Relaxed structures: Fm-3m YP(100) on Fm-3m Cu(100)

2 cells of YP(100) on 5 of Cu(100), with [010] along [01-3]; the film is strained by −0.5% and −0.5% in the plane and +0.3% along its normal. The learned potential PET-MAD placed the film on the substrate, for up to three pairs of terminations. DFT then relaxed up to 6 Å on each side of the interface, with the rest of the substrate held and the rest of the film rigid, and the same atoms of each slab alone.

The strained slab of Fm-3m YP(100) alone (10 P and 10 Y atoms), relaxed in r2SCAN+rVV10:
20
Lattice="2.5239 5.0479 0 -5.0479 2.5239 0 0 0 25.6" pbc="T T F"
P -2.517 3.784 7.101
P 1.268 5.046 7.101
Y 0.005 2.522 7.223
Y -1.257 6.308 7.223
P 0.003 2.522 9.978
Y -2.519 3.783 9.953
Y 1.267 5.045 9.953
P -1.259 6.308 9.978
Y 0.006 2.523 12.8
P -2.518 3.785 12.8
P 1.268 5.047 12.8
Y -1.256 6.309 12.8
P 0.005 2.523 15.621
Y -2.518 3.784 15.647
Y 1.268 5.046 15.647
P -1.257 6.309 15.621
Y 0.007 2.523 18.377
Y -1.255 6.309 18.377
P -2.516 3.785 18.499
P 1.27 5.047 18.499
